Relaxed structures from a DFT study of an O vacancy near the interface of SiO2 on the polar faces of 4H-SiC

They can include metastable forms and reference structures, such as a clean host or a free molecule. Learned potentials proposed many of the starting structures, and made any amorphous part.

A periodic cell (C91H8O62Si120, charge +1, net moment 1 μB), relaxed in HSE06:
281
Lattice="11.0972 0 0 -0.4268 11.089 0 -0.8096 0.6209 25.9901" pbc="T T T"
C 4.048 4.634 0.513
C 3.159 7.627 0.637
C 7.951 1.048 0.739
C 4.917 1.637 0.666
C 0.96 5.3 0.731
C 6.145 6.863 0.712
C 8.26 9.031 0.714
C 10.84 0.114 0.781
C 1.875 2.382 0.775
C 10.003 3.052 0.799
C 7.021 3.89 0.788
C 9.173 6.067 0.815
C 0.172 8.289 0.815
C 5.296 9.819 0.79
C 2.305 10.559 0.774
Si 3.614 2.9 1.248
Si 2.742 5.853 1.176
Si 5.726 5.129 1.3
Si 4.867 8.087 1.339
Si 7.024 10.328 1.279
Si 1.449 0.662 1.393
Si 6.585 2.176 1.359
Si 0.596 3.579 1.394
Si 8.726 4.319 1.399
Si -0.236 6.584 1.443
Si 7.843 7.32 1.356
Si 1.885 8.818 1.353
Si 9.971 9.499 1.385
Si 4.022 11.042 1.371
Si 9.622 1.365 1.506
C 2.744 5.842 3.128
C 6.587 2.15 3.244
C 3.613 2.898 3.171
C 5.721 5.11 3.2
C 7.87 7.317 3.239
C 4.872 8.072 3.222
C 1.899 8.803 3.239
C 7.028 10.312 3.197
C 4.028 11.035 3.249
C 1.462 0.667 3.27
C 9.595 1.387 3.34
C 0.612 3.608 3.271
C 8.729 4.355 3.27
C -0.227 6.569 3.296
C 9.993 9.52 3.266
Si 5.303 3.386 3.844
Si 2.335 4.125 3.822
Si 4.442 6.34 3.822
Si 6.587 8.571 3.834
Si 6.165 0.428 3.862
Si 3.179 1.178 3.858
Si 0.204 1.894 3.923
Si 8.292 2.631 3.892
Si 10.439 4.842 3.894
Si 7.432 5.593 3.854
Si 1.492 7.07 3.851
Si 9.577 7.802 3.888
Si 3.601 9.305 3.865
Si 0.613 10.024 3.881
Si 8.72 10.749 3.899
C 5.311 3.377 5.744
C 2.341 4.122 5.734
C 7.44 5.593 5.747
C 4.452 6.34 5.727
C 1.493 7.069 5.747
C 6.589 8.563 5.734
C 6.169 0.415 5.755
C 3.182 1.171 5.761
C 0.199 1.895 5.797
C 8.295 2.629 5.773
C 10.441 4.846 5.773
C 9.585 7.804 5.77
C 3.606 9.302 5.759
C 0.62 10.027 5.775
C 8.723 10.752 5.78
Si 1.48 0.666 6.397
Si 9.578 1.392 6.381
Si 6.584 2.135 6.373
Si 3.611 2.89 6.381
Si 0.639 3.626 6.376
Si 8.726 4.358 6.369
Si 5.728 5.107 6.352
Si 2.762 5.84 6.375
Si -0.216 6.575 6.364
Si 7.865 7.325 6.353
Si 4.884 8.064 6.36
Si 1.907 8.795 6.381
Si 10.01 9.529 6.392
Si 7.015 10.276 6.388
Si 4.036 11.024 6.382
C 5.729 5.107 8.238
C -0.207 6.578 8.242
C 7.868 7.33 8.231
C 1.482 0.667 8.289
C 9.58 1.388 8.256
C 6.584 2.125 8.26
C 3.616 2.883 8.283
C 0.647 3.624 8.258
C 8.733 4.354 8.252
C 2.762 5.836 8.276
C 4.891 8.061 8.258
C 1.91 8.794 8.273
C 10.015 9.533 8.279
C 7.019 10.279 8.281
C 4.038 11.02 8.28
Si 10.043 3.101 8.842
Si 6.994 3.857 8.831
Si 9.168 6.111 8.815
Si 7.878 0.917 8.907
Si 4.887 1.65 8.928
Si 1.913 2.397 8.916
Si 4.038 4.605 8.907
Si 1.056 5.342 8.901
Si 6.173 6.826 8.866
Si 3.192 7.561 8.896
Si 0.201 8.297 8.889
Si 8.302 9.044 8.891
Si 5.314 9.784 8.901
Si 2.336 10.521 8.901
Si -0.661 11.263 8.9
C 10.057 3.087 10.706
C 6.987 3.848 10.691
C 9.173 6.115 10.666
C 7.885 0.922 10.822
C 1.915 2.403 10.826
C 4.046 4.605 10.824
C 1.057 5.335 10.818
C 6.182 6.822 10.761
C 3.201 7.559 10.804
C 0.2 8.289 10.782
C 8.304 9.043 10.789
C 5.319 9.783 10.806
C 2.336 10.52 10.792
C -0.661 11.269 10.796
C 4.888 1.649 10.861
Si 8.741 4.351 11.085
Si 1.48 0.668 11.398
Si 9.595 1.42 11.448
Si 6.612 2.162 11.442
Si 0.607 3.61 11.446
Si 5.778 5.099 11.375
Si 2.768 5.837 11.43
Si -0.25 6.557 11.387
Si 7.897 7.295 11.366
Si 4.92 8.052 11.401
Si 1.903 8.794 11.389
Si 10.022 9.537 11.386
Si 7.03 10.279 11.422
Si 3.607 2.892 11.487
Si 4.032 10.997 11.453
C 8.748 4.333 12.811
C 1.49 0.663 13.259
C 5.823 5.098 13.293
C -0.273 6.524 13.295
C 7.919 7.262 13.263
C 4.953 8.041 13.331
C 1.897 8.786 13.265
C 10.031 9.548 13.262
C 7.031 10.278 13.314
C 9.591 1.443 13.433
C 6.628 2.181 13.385
C 0.568 3.607 13.402
C 2.788 5.848 13.359
C 4.039 10.974 13.381
C 3.592 2.909 13.464
Si 10.207 4.782 13.838
Si 7.665 5.439 13.79
Si 4.544 6.314 13.832
Si 9.607 7.808 13.841
Si 8.37 2.876 13.872
Si 5.353 3.417 13.938
Si 1.424 7.073 13.882
Si 6.689 8.523 13.916
Si 3.598 9.202 13.916
Si 0.637 10.03 13.871
Si 8.741 10.763 13.925
Si 6.184 0.426 13.96
Si 3.17 1.126 13.959
Si 0.237 1.848 13.996
Si 2.244 4.168 14.022
C 8.736 4.404 15.131
H 1.3 7.161 15.335
O 9.522 7.923 15.473
O 3.51 8.762 15.53
O 0.719 10.157 15.517
O 6.066 0.443 15.577
O 2.971 0.986 15.589
O 5.528 3.729 15.565
O 1.97 4.435 15.644
O 6.967 8.533 15.561
O 8.722 10.485 15.554
O 0.447 1.601 15.654
O 4.685 6.314 15.663
Si 8.464 8.977 16.117
Si 1.553 0.484 16.223
H 8.725 4.446 16.217
Si 3.773 7.566 16.55
Si 5.173 4.89 16.585
Si 6.199 0.751 17.145
H 10.382 1.782 17.069
Si 2.354 5.04 17.091
O 2.531 6.672 17.06
O 7.447 1.748 17.342
O 3.849 4.493 17.384
O 4.876 1.512 17.705
O 6.207 5.331 17.713
O 8.686 8.925 17.688
O 4.653 8.062 17.752
O 1.261 11.395 17.819
O 10.024 1.603 17.946
O 5.991 10.399 17.869
O 1.469 4.56 18.333
Si 8.598 2.16 18.403
O 8.646 3.789 18.527
O 8.882 6.491 18.74
Si 5.545 9.067 18.665
Si 8.368 8.011 18.977
Si 4.527 2.205 19.132
Si 1.328 10.37 19.12
O 6.765 8.146 19.169
O 2.969 2.604 19.28
Si 5.844 5.031 19.329
O 5.453 3.477 19.424
Si 8.662 5.076 19.512
Si 1.859 3.697 19.68
O 8.187 1.448 19.794
H 4.781 5.919 19.792
O -0.117 10.394 19.834
O 4.644 9.501 19.907
O 4.947 1.113 20.227
O 0.509 2.996 20.212
O 7.193 5.224 20.184
O 9.086 8.616 20.266
O 2.407 10.732 20.31
O 9.778 4.854 20.644
Si 3.993 10.754 20.685
O 2.41 4.671 20.872
Si 9.99 9.765 20.939
Si 8.599 1.205 21.334
Si -0.531 3.604 21.313
O 9.039 10.939 21.499
O 9.518 2.476 21.749
O 1.038 6.716 21.77
O -0.266 9.035 22.11
O 7.249 1.076 22.221
Si 1.639 5.266 22.184
O 4.548 10.653 22.194
O 0.402 4.232 22.494
Si 0.18 7.647 22.783
Si 5.59 11.541 23.081
O 9.961 6.793 23.226
O 2.53 5.504 23.508
O 5.145 1.528 23.866
O 8.827 4.459 24.122
O 1.14 7.929 24.057
O 4.107 3.701 24.241
O 9.737 2.024 24.337
O 5.063 5.999 24.323
O 3.925 8.194 24.285
O 6.662 8.251 24.301
O 6.176 10.661 24.283
O 2.575 1.607 24.401
O 2.375 10.131 24.35
O 8.708 10.365 24.373
O -0.017 11.24 24.352
Si 9.581 5.875 24.495
Si 3.67 5.177 24.619
Si 4.034 2.211 24.78
Si 5.305 7.519 24.837
Si 2.433 8.576 24.781
Si 7.305 9.674 24.851
Si 1.479 11.327 24.924
Si 9.62 11.625 24.912
Si 8.783 3.121 25.067
O -0.107 5.671 25.309
O 7.426 2.15 25.353
O 8.54 6.758 25.373
H 0.986 3.01 25.671
H 6.243 4.498 25.684
H -0.655 8.866 25.711
H 4.456 10.453 25.688

A periodic cell (C91H8O62Si120), relaxed in HSE06:
281
Lattice="11.0972 0 0 -0.4268 11.089 0 -0.8096 0.6209 25.9901" pbc="T T T"
C 4.057 4.628 0.506
C 4.941 1.625 0.649
C 3.162 7.62 0.631
C 7.962 1.045 0.745
C 0.966 5.297 0.731
C 6.151 6.86 0.71
C 8.272 9.03 0.712
C 10.849 0.113 0.778
C 1.885 2.379 0.769
C 10.011 3.05 0.803
C 7.03 3.889 0.79
C 9.182 6.067 0.812
C 0.179 8.289 0.814
C 5.302 9.813 0.79
C 2.317 10.561 0.767
Si 3.629 2.891 1.234
Si 2.748 5.847 1.176
Si 5.731 5.127 1.301
Si 4.87 8.083 1.338
Si 1.892 8.818 1.349
Si 7.031 10.325 1.28
Si 1.457 0.66 1.391
Si 6.595 2.174 1.363
Si 0.604 3.577 1.396
Si 8.734 4.32 1.401
Si -0.229 6.583 1.445
Si 7.85 7.32 1.356
Si 9.978 9.499 1.388
Si 4.034 11.042 1.369
Si 9.631 1.364 1.511
C 2.745 5.843 3.128
C 6.589 2.153 3.247
C 3.617 2.897 3.164
C 5.721 5.112 3.201
C 7.869 7.32 3.239
C 4.871 8.073 3.221
C 1.9 8.806 3.237
C 7.028 10.314 3.198
C 4.03 11.037 3.248
C 1.464 0.669 3.269
C 9.596 1.389 3.343
C 0.614 3.609 3.272
C 8.73 4.359 3.271
C -0.227 6.572 3.297
C 9.994 9.522 3.267
Si 5.303 3.388 3.848
Si 2.337 4.126 3.824
Si 4.441 6.342 3.827
Si 6.585 8.573 3.839
Si 6.165 0.43 3.867
Si 3.18 1.18 3.861
Si 0.205 1.896 3.928
Si 8.292 2.635 3.897
Si 10.439 4.845 3.898
Si 7.43 5.596 3.859
Si 1.492 7.073 3.854
Si 9.575 7.805 3.893
Si 3.601 9.309 3.869
Si 0.613 10.027 3.885
Si 8.719 10.751 3.906
C 5.304 3.385 5.748
C 2.336 4.129 5.736
C 7.433 5.599 5.749
C 4.444 6.347 5.73
C 1.486 7.077 5.749
C 6.581 8.57 5.737
C 6.161 0.421 5.758
C 3.176 1.177 5.763
C 0.193 1.901 5.8
C 8.288 2.636 5.776
C 10.434 4.853 5.775
C 9.576 7.81 5.774
C 3.599 9.308 5.762
C 0.613 10.033 5.778
C 8.715 10.758 5.784
Si 1.473 0.673 6.406
Si 9.569 1.4 6.39
Si 6.576 2.142 6.381
Si 3.604 2.897 6.39
Si 0.632 3.633 6.384
Si 8.718 4.365 6.377
Si 5.72 5.116 6.363
Si 2.754 5.848 6.384
Si -0.224 6.582 6.373
Si 7.854 7.332 6.364
Si 4.876 8.071 6.372
Si 1.899 8.802 6.391
Si 10.002 9.535 6.402
Si 7.005 10.282 6.399
Si 4.028 11.031 6.393
C 5.714 5.121 8.246
C -0.222 6.589 8.248
C 7.849 7.34 8.239
C 1.468 0.678 8.294
C 9.565 1.4 8.261
C 6.569 2.135 8.264
C 3.602 2.894 8.288
C 0.634 3.636 8.261
C 8.72 4.365 8.254
C 2.748 5.849 8.282
C 4.875 8.073 8.266
C 1.897 8.805 8.28
C 10 9.543 8.284
C 7.002 10.289 8.289
C 4.023 11.03 8.289
Si 6.979 3.867 8.839
Si 9.151 6.124 8.826
Si 7.862 0.928 8.92
Si 4.87 1.661 8.944
Si 1.898 2.41 8.928
Si 10.03 3.114 8.854
Si 4.022 4.617 8.92
Si 1.042 5.353 8.914
Si 6.15 6.841 8.892
Si 3.178 7.574 8.917
Si 0.188 8.309 8.902
Si 8.284 9.055 8.902
Si 5.296 9.793 8.924
Si 2.32 10.531 8.917
Si -0.676 11.275 8.909
C 10.04 3.105 10.715
C 6.967 3.861 10.689
C 9.148 6.131 10.673
C 7.862 0.936 10.831
C 1.892 2.421 10.833
C 4.024 4.62 10.825
C 1.039 5.351 10.822
C 6.147 6.843 10.79
C 3.18 7.579 10.82
C 0.182 8.305 10.791
C 8.279 9.056 10.793
C 5.294 9.796 10.826
C 2.312 10.535 10.803
C -0.684 11.286 10.798
C 4.863 1.663 10.873
Si 8.718 4.365 11.095
Si 1.456 0.686 11.407
Si 5.755 5.105 11.395
Si -0.271 6.57 11.396
Si 7.865 7.309 11.385
Si 1.886 8.809 11.419
Si 9.996 9.552 11.387
Si 7.005 10.291 11.44
Si 9.573 1.437 11.459
Si 6.588 2.18 11.456
Si 3.582 2.916 11.506
Si 0.59 3.632 11.467
Si 2.751 5.855 11.454
Si 4.882 8.077 11.473
Si 4.005 11.008 11.481
C 8.722 4.349 12.819
C 1.458 0.687 13.263
C 5.796 5.097 13.278
C -0.299 6.54 13.293
C 7.881 7.279 13.277
C 1.866 8.807 13.292
C 9.995 9.567 13.251
C 7.002 10.293 13.327
C 9.567 1.464 13.439
C 6.598 2.199 13.389
C 0.548 3.637 13.431
C 2.77 5.877 13.354
C 4.894 8.08 13.421
C 3.999 10.994 13.399
C 3.555 2.942 13.469
Si 10.174 4.804 13.85
Si 7.619 5.448 13.793
Si 9.579 7.822 13.831
Si 8.336 2.894 13.879
Si 4.536 6.322 13.927
Si 1.406 7.085 13.89
Si 0.596 10.048 13.861
Si 8.711 10.783 13.927
Si 6.148 0.445 13.955
Si 3.144 1.162 13.955
Si 0.212 1.877 14.007
Si 5.317 3.434 13.973
Si 6.646 8.538 13.959
Si 2.224 4.231 14.063
Si 3.526 9.241 14.071
C 8.697 4.422 15.136
H 1.26 7.16 15.337
O 9.532 7.945 15.458
O 0.647 10.187 15.504
O 6.026 0.464 15.566
O 2.944 1.023 15.582
O 5.419 3.657 15.608
O 4.772 6.21 15.556
O 6.983 8.559 15.586
O 8.723 10.512 15.555
O 0.429 1.631 15.669
O 1.968 4.595 15.672
O 3.271 9.013 15.707
Si 8.48 8.999 16.114
Si 1.534 0.5 16.203
H 8.679 4.462 16.22
Si 5.129 4.959 16.528
Si 6.221 0.729 17.128
H 10.393 1.705 17.072
Si 2.332 5.267 17.121
O 2.307 6.896 17.19
Si 2.905 8.432 17.224
O 7.44 1.769 17.297
O 3.817 4.72 17.436
O 6.242 5.258 17.652
O 8.772 8.911 17.674
O 4.888 1.384 17.782
O 6.12 10.367 17.776
O 1.297 11.307 17.777
O 10.005 1.483 17.928
O 4.355 8.342 17.953
O 1.446 4.659 18.332
Si 8.603 2.114 18.363
O 8.725 3.731 18.496
Si 5.609 9.088 18.63
O 8.937 6.415 18.683
Si 1.609 10.014 18.759
Si 8.379 7.924 18.887
O 6.761 7.991 18.917
Si 4.484 2.188 19.133
O 2.928 2.615 19.149
Si 5.847 5.002 19.244
O 5.422 3.453 19.389
Si 8.679 5.018 19.476
O 0.191 9.732 19.531
Si 1.848 3.716 19.603
H 4.822 5.912 19.745
O 8.152 1.415 19.751
O 2.653 10.336 20.002
O 0.504 2.994 20.14
O 7.201 5.165 20.115
O 5.169 9.671 20.054
O 9.037 8.528 20.219
O 4.778 1.176 20.345
O 9.746 4.796 20.661
Si -0.939 9.587 20.699
Si 4.106 10.706 20.66
O 2.432 4.602 20.859
O 9.347 10.926 21.14
Si 8.711 1.069 21.221
Si -0.526 3.542 21.274
O 9.561 2.37 21.708
O 1.057 6.635 21.753
O -0.217 8.959 22.009
O 7.393 0.809 22.163
Si 1.654 5.182 22.165
O 4.502 10.645 22.233
O 0.412 4.153 22.468
Si 0.21 7.597 22.741
Si 5.639 11.489 23.044
O 9.981 6.775 23.216
O 2.532 5.434 23.501
O 5.253 1.562 23.8
O 1.162 7.898 24.021
O 8.827 4.46 24.128
O 4.166 3.691 24.248
O 9.747 2.034 24.338
O 5.066 5.999 24.316
O 3.934 8.191 24.284
O 6.676 8.244 24.304
O 2.363 10.109 24.345
O 6.167 10.648 24.307
O 0.001 11.271 24.348
O 2.656 1.573 24.372
O 8.715 10.377 24.355
Si 9.591 5.874 24.49
Si 3.685 5.157 24.61
Si 4.116 2.187 24.743
Si 5.313 7.516 24.834
Si 2.434 8.557 24.769
Si 7.318 9.671 24.849
Si 1.503 11.328 24.915
Si 9.631 11.633 24.906
Si 8.79 3.122 25.071
O -0.1 5.665 25.311
O 7.439 2.147 25.36
O 8.557 6.765 25.371
H 0.99 3.008 25.665
H 6.249 4.496 25.686
H -0.653 8.865 25.71
H 4.463 10.445 25.688
